Relaxed structures from a DFT study of interstitial H in amorphous In-Ga-Zn oxide (In:Ga:Zn = 1:1:2)

They can include metastable forms and reference structures, such as a clean host or a free molecule. Learned potentials proposed many of the starting structures, and made any amorphous part.

A periodic cell (Ga18HIn18O90Zn36, charge -1), relaxed in HSE06:
163
Lattice="12.9094 0 0 0 12.9094 0 0 0 12.9094" pbc="T T T"
O 7.338 9.05 0.043
O 6 6.128 0.054
Ga 7.407 2.76 0.217
Ga 9.103 8.582 0.227
O 4.223 3.612 0.387
O 2.671 10.438 0.371
O 2.571 7.29 0.533
Zn 3.757 11.972 0.47
O 6.371 1.28 0.553
Ga 3.534 8.863 0.628
O 1.137 4.666 0.743
In 10.838 5.784 0.653
O 9.117 6.852 0.746
O 0.59 0.182 0.799
O 5.677 11.688 0.786
O 11.207 3.749 0.936
Ga 11.985 8.907 0.924
O 3.343 0.847 1.175
Zn 7.535 5.91 1.161
Zn 12.155 11.827 1.227
Zn 6.262 9.945 1.39
O 7.418 3.996 1.543
O 10.242 9.349 1.456
In 0.937 6.66 1.654
O 9.06 12.562 1.71
Ga 1.685 0.839 2.042
In 2.926 4.104 1.999
O 4.734 8.885 1.996
Zn 4.952 1.484 2.105
O 0.389 8.617 2.128
Zn 7.004 12.546 2.095
In 12.694 3.919 2.415
O 11.919 6.024 2.482
O 1.349 2.566 2.61
H 8.002 1.626 2.688
O 7.339 10.645 2.897
Zn 6.23 4.565 2.996
O 4.428 5.411 3.003
O 6.953 6.482 2.983
In 9.441 10.537 3.021
O 11.8 11.01 3.011
Zn 9.723 1.005 3.154
O 1.622 5.38 3.2
O 3.924 2.697 3.288
In 5.06 7.383 3.353
O 5.954 0.577 3.508
O 2.05 12.886 3.609
O 11.695 1.103 3.662
Zn 12.888 9.41 3.797
Zn 8.239 7.245 4.128
Ga 7.386 1.784 4.279
O 9.324 8.853 4.324
Ga 11.634 12.292 4.332
O 11.895 4.086 4.403
O 9.751 12.128 4.385
Zn 2.515 1.616 4.499
Zn 2.995 5.609 4.504
O 9.223 2.201 4.63
O 6.436 3.392 4.554
In 11.605 6.224 4.625
Zn 6.402 10.26 4.574
Zn 2.82 11.439 4.601
O 9.5 5.872 4.651
O 1.426 10.11 4.83
Zn 9.381 4.01 4.874
O 6.069 8.379 4.894
Ga 4.689 3.062 4.976
O 3.479 7.39 5.005
O 4.738 11.255 5.019
O 12.773 7.908 5.142
In 12.145 2.295 5.335
Ga 5.394 0.038 5.457
Zn 1.817 8.297 5.612
O 4.208 1.445 5.723
O 3.458 4.204 5.68
O 7.132 0.655 5.765
O 1.251 2.081 5.94
O 12.315 12.298 5.988
Zn 8.666 12.425 5.974
Ga 8.969 9.111 6.115
O 7.792 10.569 6.092
Zn 0.748 10.96 6.468
In 4.844 8.092 6.557
O 11.145 6.293 6.729
O 8.229 7.53 6.735
O 2.454 11.986 6.656
Zn 2.071 3.684 6.813
O 9.014 4.218 6.811
Ga 9.339 6.03 6.956
O 3.027 9.245 6.985
O 11.209 2.248 7.179
O 10.457 9.381 7.166
Zn 1.706 0.723 7.398
Ga 3.861 10.984 7.413
O 5.294 12.3 7.407
Zn 11.403 0.305 7.488
In 11.99 7.983 7.566
Zn 6.779 10.969 7.741
O 9.599 12.638 7.658
O 5.676 6.64 7.842
O 1.029 7.261 7.813
O 5.355 9.688 7.888
Ga 9.796 3.144 8.049
O 0.264 10.075 8.15
O 3.117 5.001 8.36
Zn 10.074 10.753 8.393
Zn 5.091 0.973 8.487
O 1.109 3.585 8.471
O 0.099 0.598 8.554
Zn 7.405 7.239 8.636
Zn 1.236 5.595 8.806
In 1.912 8.926 8.793
O 3.044 0.953 8.91
O 5.152 2.874 8.868
O 8.952 6.069 8.853
Ga 4.418 6.063 8.993
Zn 12.539 2.532 9.128
O 8.191 10.93 9.055
O 8.676 2.213 9.185
O 10.941 3.907 9.322
O 3.258 10.857 9.312
Zn 12.887 11.681 9.332
In 3.179 3.15 9.421
O 3.588 7.724 9.44
In 8.509 0.134 9.476
O 11.597 7.098 9.545
Zn 6.836 2.724 9.841
Ga 10.459 5.677 9.812
O 11.034 11.564 9.816
O 6.525 0.708 9.932
In 4.867 9.407 9.97
O 6.789 8.265 10.182
Ga 2.859 12.511 10.181
O 4.336 5.471 10.788
O 1.184 5.778 10.799
O 1.354 8.682 10.854
In 7.818 10.067 10.925
O 5.936 10.877 10.88
O 1.167 12.098 10.894
Zn 12.767 7.354 11.02
O 12.48 2.389 11.2
O 2.369 2.778 11.229
In 2.837 7.005 11.371
O 3.965 0.121 11.571
O 6.658 3.557 11.605
O 10.347 5.174 11.592
O 9.669 9.385 11.577
Zn 10.923 10.882 11.573
O 8.35 12.299 11.579
Zn 1.082 4.05 11.825
In 6.122 12.725 11.816
Zn 0.018 0.629 11.911
In 10.698 3.161 11.858
O 4.377 8.501 11.896
Zn 1.289 10.348 11.941
Zn 6.2 7.686 11.976
Ga 5.277 4.66 12.184
Zn 3.537 1.924 12.445
O 9.072 2.041 12.55
O 11.108 12.669 12.574
O 12.418 10.325 12.773
Ga 9.369 0.217 12.892
O 12.164 7.313 12.887

A periodic cell (Ga18HIn18O90Zn36, charge -1), relaxed in r2SCAN:
163
Lattice="12.9094 0 0 0 12.9094 0 0 0 12.9094" pbc="T T T"
Ga 9.406 0.31 0.026
Ga 7.521 2.799 0.126
O 11.986 3.886 0.11
O 6.007 6.062 0.105
O 7.333 8.985 0.054
Ga 9.111 8.55 0.252
O 2.74 10.579 0.339
O 6.508 1.308 0.447
In 10.926 5.737 0.386
O 4.398 3.433 0.517
O 1.88 5.133 0.524
Zn 3.819 12.089 0.524
O 2.318 7.72 0.595
Ga 3.591 9.006 0.654
O 0.592 0.217 0.778
O 5.725 11.723 0.765
O 9.236 6.841 0.882
Ga 11.928 8.888 0.941
Zn 7.614 5.891 1.095
O 3.375 0.922 1.249
Zn 12.215 11.807 1.247
O 10.194 9.464 1.428
Zn 6.324 9.987 1.381
O 7.625 3.96 1.564
In 0.951 6.624 1.744
O 9.035 12.861 1.807
Zn 5.034 1.815 1.946
Ga 1.67 0.934 2.025
O 4.791 8.96 2.027
Zn 7.002 12.66 2.036
H 9.299 3.557 2.076
In 2.918 4.17 2.064
O 1.2 2.711 2.301
O 11.922 5.712 2.335
O 0.052 8.425 2.332
In 12.233 3.58 2.361
O 10.08 3.242 2.593
O 7.037 6.525 2.924
O 7.364 10.757 2.874
Zn 6.361 4.626 3.024
O 4.518 5.417 3.035
In 9.459 10.647 3.026
O 11.811 11.08 3.029
O 6.184 0.982 3.28
Zn 9.604 1.276 3.27
O 1.624 5.456 3.348
O 3.825 2.732 3.377
In 5.124 7.418 3.36
O 1.945 0.058 3.625
O 11.632 1.277 3.766
Zn 8.506 7.239 3.836
Zn 12.839 9.492 3.868
Ga 7.481 1.866 4.34
O 9.35 8.899 4.268
Ga 11.631 12.407 4.301
O 11.876 4.006 4.527
Zn 6.396 10.334 4.527
O 9.778 12.179 4.451
Zn 2.693 1.533 4.564
O 6.499 3.49 4.597
Zn 9.725 3.868 4.567
Zn 3.045 5.633 4.569
O 9.61 5.848 4.57
In 11.776 6.173 4.59
Zn 2.866 11.507 4.561
O 1.473 10.167 4.78
O 4.809 11.463 4.839
O 6.038 8.484 4.909
Ga 4.753 3.148 4.983
O 3.511 7.436 4.994
O 12.821 7.939 5.214
In 12.41 2.262 5.492
Zn 1.869 8.356 5.543
Ga 5.424 0.066 5.692
O 7.157 0.688 5.809
O 4.308 1.523 5.792
O 3.638 4.33 5.795
O 12.443 12.414 5.903
O 1.493 2.114 6.011
Zn 8.649 12.374 6.006
Ga 8.902 9.065 6.06
O 7.751 10.563 6.104
O 9.231 4.014 6.51
Zn 0.795 11.002 6.455
In 4.859 8.067 6.579
O 2.56 11.959 6.625
Ga 9.337 5.917 6.683
O 11.163 6.246 6.674
O 8.21 7.46 6.657
Zn 2.288 3.737 6.945
O 3.006 9.202 7.027
O 10.415 9.384 7.084
O 11.34 2.159 7.282
Zn 1.875 0.697 7.409
Zn 11.461 0.164 7.485
In 11.972 7.981 7.48
Ga 3.84 10.926 7.537
O 5.287 12.281 7.502
O 9.639 12.623 7.661
Zn 6.793 10.928 7.812
O 5.608 6.602 7.909
O 0.952 7.144 7.906
O 5.342 9.668 7.941
Ga 9.908 3.174 8
O 0.265 10.02 8.066
O 0.242 0.355 8.422
Zn 10.092 10.671 8.401
O 1.125 3.475 8.502
O 3.061 4.965 8.469
Zn 5.079 0.971 8.633
O 8.846 5.847 8.609
Zn 7.397 7.142 8.569
In 1.869 8.809 8.813
Zn 1.117 5.484 8.881
O 3.055 0.943 9.005
Zn 12.667 2.249 9.016
O 5.1 2.869 9.063
Ga 4.355 6.044 9.102
O 8.23 10.918 9.077
O 8.828 2.29 9.267
O 10.989 4.061 9.26
O 3.248 10.831 9.38
Zn 0.003 11.55 9.357
In 8.654 0.138 9.527
O 11.391 7.257 9.511
In 3.1 3.15 9.633
O 3.531 7.666 9.577
Ga 10.32 5.785 9.696
Zn 6.897 2.738 9.847
O 11.044 11.478 9.834
O 6.636 0.722 9.895
In 4.838 9.334 10.047
O 6.802 8.18 10.178
Ga 2.838 12.479 10.261
O 12.016 1.811 10.762
O 1.006 5.787 10.827
O 4.213 5.359 10.9
Zn 12.664 7.437 10.918
O 1.286 8.689 10.851
In 7.825 10.008 10.922
O 5.946 10.859 10.866
O 1.149 12.038 10.924
In 10.621 3.192 11.312
O 2.081 2.774 11.382
O 10.01 5.214 11.462
O 3.986 0.195 11.586
O 6.744 3.641 11.573
In 2.691 6.901 11.596
O 9.678 9.319 11.577
Zn 10.914 10.836 11.626
O 8.405 12.325 11.618
In 6.172 12.738 11.784
Zn 12.827 0.536 11.892
Zn 6.204 7.61 11.99
O 4.392 8.421 11.969
Zn 1.318 10.297 11.979
Zn 0.889 4.169 12.085
Ga 5.274 4.586 12.231
Zn 3.381 1.943 12.479
O 9.21 2.14 12.526
O 11.077 12.544 12.673
O 12.115 7.369 12.804
O 12.466 10.297 12.831

A periodic cell (Ga18HIn18O90Zn36, charge -1), relaxed in HSE06:
163
Lattice="12.9094 0 0 0 12.9094 0 0 0 12.9094" pbc="T T T"
Ga 9.398 0.338 0.001
Ga 7.511 2.811 0.11
O 11.992 3.924 0.127
O 6.034 6.074 0.094
O 7.34 8.993 0.054
Ga 9.113 8.557 0.253
O 6.497 1.321 0.418
In 10.942 5.769 0.391
O 2.74 10.56 0.36
O 4.393 3.463 0.52
Zn 3.817 12.084 0.524
O 1.802 5.073 0.62
O 2.382 7.646 0.584
Ga 3.592 8.989 0.655
O 0.571 0.23 0.798
O 5.728 11.734 0.768
O 9.24 6.843 0.85
Ga 11.939 8.899 0.937
Zn 7.625 5.892 1.109
O 3.362 0.925 1.244
Zn 12.192 11.818 1.253
O 10.202 9.448 1.441
Zn 6.323 9.995 1.378
O 7.619 3.958 1.555
O 9.03 -0.001 1.779
In 0.983 6.632 1.776
Zn 5.031 1.803 1.945
Ga 1.665 0.932 2.033
H 9.365 3.539 2.043
O 4.8 8.94 2.017
Zn 7.023 12.666 2.031
In 2.917 4.164 2.095
O 11.932 5.756 2.343
O 0.122 8.457 2.285
O 1.188 2.695 2.369
In 12.276 3.648 2.353
O 10.137 3.238 2.565
O 7.033 6.521 2.936
O 7.383 10.747 2.866
Zn 6.359 4.624 3.027
O 4.517 5.427 3.041
In 9.461 10.601 3.047
O 11.8 11.075 3.039
Zn 9.626 1.288 3.247
O 6.209 0.999 3.264
O 3.83 2.736 3.38
O 1.633 5.465 3.375
In 5.129 7.415 3.359
O 1.974 0.054 3.619
O 11.618 1.246 3.845
Zn 12.857 9.485 3.847
Zn 8.476 7.219 3.902
Ga 7.483 1.88 4.347
O 9.346 8.883 4.29
Ga 11.6 12.377 4.335
O 9.751 12.147 4.436
O 11.882 4.025 4.516
Zn 6.407 10.327 4.523
Zn 2.674 1.547 4.562
O 6.486 3.492 4.606
Zn 9.713 3.863 4.551
Zn 3.071 5.633 4.579
O 9.621 5.839 4.573
In 11.764 6.179 4.6
Zn 2.874 11.496 4.551
O 1.494 10.143 4.765
O 4.823 11.465 4.824
O 6.028 8.479 4.906
Ga 4.75 3.137 4.991
O 3.525 7.433 5.002
O 12.819 7.925 5.188
In 12.389 2.3 5.492
Zn 1.873 8.341 5.531
Ga 5.42 0.061 5.686
O 7.15 0.681 5.795
O 4.302 1.512 5.78
O 3.622 4.305 5.797
O 12.389 12.294 5.935
O 1.459 2.103 6.009
Zn 8.644 12.37 6.003
Ga 8.915 9.055 6.08
O 7.76 10.546 6.111
Zn 0.808 10.959 6.445
O 9.236 4.018 6.512
O 8.214 7.441 6.635
In 4.856 8.074 6.574
O 2.556 11.946 6.622
Ga 9.346 5.907 6.693
O 11.163 6.254 6.674
Zn 2.266 3.727 6.938
O 3.01 9.199 7.027
O 10.405 9.352 7.129
O 11.326 2.156 7.273
Zn 1.85 0.674 7.405
Zn 11.448 0.161 7.475
In 11.967 7.966 7.505
Ga 3.835 10.925 7.538
O 5.28 12.274 7.489
O 9.62 12.616 7.672
Zn 6.785 10.915 7.799
O 5.594 6.61 7.9
O 0.947 7.145 7.909
O 5.333 9.665 7.936
Ga 9.876 3.151 7.996
O 0.284 9.994 8.07
O 0.224 0.36 8.425
Zn 10.072 10.678 8.416
O 1.121 3.48 8.501
O 3.062 4.961 8.483
Zn 5.059 0.966 8.623
O 8.852 5.861 8.614
Zn 7.387 7.131 8.562
In 1.875 8.8 8.801
Zn 1.134 5.49 8.895
O 3.041 0.935 9
Zn 12.649 2.251 9.014
O 5.071 2.87 9.038
Ga 4.354 6.048 9.099
O 8.208 10.926 9.084
O 8.744 2.26 9.182
O 10.937 4.022 9.278
Zn 0.022 11.54 9.343
O 3.264 10.839 9.381
In 8.585 0.147 9.499
O 11.409 7.216 9.514
In 3.087 3.134 9.608
O 3.543 7.685 9.557
Ga 10.314 5.764 9.704
Zn 6.86 2.746 9.832
O 11.081 11.441 9.825
O 6.589 0.721 9.901
In 4.849 9.351 10.037
O 6.801 8.193 10.168
Ga 2.844 12.479 10.262
O 12.054 1.855 10.795
O 1.047 5.809 10.841
O 1.306 8.698 10.844
O 4.24 5.424 10.908
Zn 12.68 7.439 10.92
In 7.819 10.006 10.919
O 5.954 10.858 10.881
O 1.16 12.039 10.921
O 2.127 2.805 11.376
In 10.664 3.214 11.367
O 10.041 5.218 11.474
In 2.718 6.961 11.544
O 3.983 0.187 11.59
O 6.722 3.647 11.563
O 9.66 9.345 11.586
Zn 10.911 10.85 11.621
O 8.401 12.365 11.59
In 6.167 12.738 11.787
Zn 12.822 0.525 11.897
Zn 6.2 7.63 11.99
O 4.395 8.457 11.951
Zn 1.317 10.309 11.988
Zn 0.924 4.187 12.084
Ga 5.273 4.611 12.236
Zn 3.41 1.955 12.481
O 9.206 2.167 12.501
O 11.064 12.557 12.667
O 12.095 7.398 12.788
O 12.461 10.313 12.833

A periodic cell (Ga18In18O90Zn36), relaxed in r2SCAN:
162
Lattice="12.9094 0 0 0 12.9094 0 0 0 12.9094" pbc="T T T"
O 7.301 9.042 0.011
Ga 7.68 2.875 0.205
O 5.836 6.133 0.18
Ga 9.063 8.536 0.175
O 2.038 5.268 0.327
O 2.766 10.624 0.3
O 6.595 1.392 0.372
O 4.443 3.419 0.413
O 12.185 4.112 0.446
In 10.763 5.652 0.436
O 2.228 7.85 0.524
Zn 3.875 12.101 0.501
O 9.06 6.789 0.587
Ga 3.58 9.04 0.622
O 0.69 0.168 0.813
O 5.795 11.744 0.761
Ga 11.878 8.861 0.92
O 3.454 0.924 1.216
Zn 7.445 5.949 1.165
Zn 12.254 11.816 1.237
O 10.142 9.329 1.437
Zn 6.318 9.978 1.398
O 7.971 4.089 1.535
In 0.837 6.669 1.487
O 9.035 12.782 1.736
Zn 5.133 1.855 1.836
In 2.961 4.158 1.854
Ga 1.764 0.946 2.044
O 4.775 8.934 2.002
Zn 7.058 12.621 2.031
O 1.346 2.737 2.176
O 12.884 8.377 2.336
O 11.54 5.891 2.488
In 12.618 3.973 2.559
O 7.398 10.645 2.916
O 1.37 5.361 3.049
O 6.948 6.492 2.998
O 11.775 10.98 2.971
Zn 9.749 0.991 3.14
O 4.246 5.401 3.139
In 9.472 10.426 3.082
O 6.295 1.037 3.17
O 3.94 2.772 3.225
In 5.011 7.327 3.276
Zn 7.789 4.623 3.424
O 11.691 1.072 3.605
O 2.088 0.184 3.679
Zn 0.033 9.544 3.797
O 8.894 2.427 4.025
In 11.107 6.833 4.333
Ga 11.631 12.268 4.274
Ga 4.718 3.97 4.393
Zn 2.578 5.802 4.438
O 9.503 8.629 4.361
O 9.761 12.069 4.406
Ga 7.158 1.964 4.489
O 11.849 3.769 4.479
O 9.167 5.635 4.535
Zn 7.851 7.3 4.471
Zn 3.019 1.623 4.596
O 6.5 3.705 4.597
Zn 6.371 10.289 4.554
Zn 2.904 11.58 4.579
O 1.5 10.247 4.764
Zn 9.97 3.788 4.916
O 3.376 7.489 4.902
O 6.023 8.37 4.857
O 4.848 11.435 4.908
O 12.684 8.124 5.22
In 12.547 2.01 5.339
O 3.411 4.49 5.559
Zn 1.776 8.43 5.573
Ga 5.387 0.061 5.803
O 7.171 0.635 5.785
O 4.43 1.575 5.886
O 12.463 12.443 5.858
O 1.592 2.078 5.964
Zn 8.657 12.329 5.982
Ga 8.984 9.049 6.143
O 7.784 10.486 6.08
O 10.907 6.446 6.412
O 8.101 7.44 6.547
In 4.76 8.032 6.536
Zn 0.821 11.034 6.475
O 2.599 11.943 6.643
O 9.184 3.995 6.706
Ga 9.2 5.871 6.785
Zn 2.352 3.704 6.873
O 2.975 9.182 7.029
O 11.436 2.127 7.151
O 10.425 9.368 7.181
Zn 1.963 0.723 7.375
In 11.978 7.946 7.425
Zn 11.482 0.17 7.482
Ga 3.854 10.9 7.55
O 5.327 12.246 7.583
O 9.661 12.6 7.609
O 0.951 7.122 7.818
Zn 6.804 10.876 7.818
O 5.586 6.601 7.858
O 5.336 9.624 7.897
Ga 10.103 3.105 7.995
O 0.267 10.046 8.071
O 0.284 0.336 8.387
O 3.084 4.951 8.388
Zn 10.14 10.69 8.45
O 1.183 3.445 8.463
Zn 5.08 1.016 8.582
Zn 7.3 7.163 8.633
O 8.834 6.007 8.667
Zn 1.124 5.456 8.818
In 1.833 8.783 8.817
O 3.068 0.94 9.01
Zn 12.816 2.178 9.043
O 5.07 2.874 9.147
O 11.104 4.168 9.132
Ga 4.338 6.043 9.065
O 8.253 10.911 9.059
O 9.26 2.183 9.425
O 3.246 10.808 9.382
Zn 0.034 11.562 9.375
In 8.739 0.114 9.521
O 11.425 7.262 9.474
In 3.065 3.171 9.631
O 3.512 7.655 9.561
Ga 10.355 5.802 9.698
O 11.045 11.596 9.844
O 6.737 0.8 9.857
In 4.813 9.346 10.044
Zn 6.71 2.721 10.109
O 6.76 8.208 10.198
Ga 2.866 12.468 10.254
O 4.257 5.351 10.844
O 1.005 5.768 10.76
O 1.241 8.69 10.836
O 5.94 10.912 10.803
O 12.226 2.002 10.864
Zn 12.669 7.385 10.93
In 7.809 10.047 10.918
O 1.172 12.057 10.935
In 10.492 3.066 11.043
O 2.084 2.784 11.396
O 10.119 5.089 11.414
O 4.046 0.195 11.552
In 2.704 6.853 11.599
O 9.681 9.369 11.554
Zn 10.936 10.868 11.615
O 8.431 12.309 11.6
O 6.892 3.79 11.654
In 6.221 12.77 11.761
O 4.367 8.432 11.947
Zn 0.004 0.608 11.956
Zn 6.177 7.632 12.013
Zn 1.314 10.288 11.978
Zn 0.853 4.167 12.075
Ga 5.305 4.628 12.209
Zn 3.393 1.911 12.433
O 9.307 2.129 12.54
O 11.141 12.581 12.654
O 12.446 10.268 12.833
Ga 9.447 0.298 12.894
O 12.107 7.272 12.85
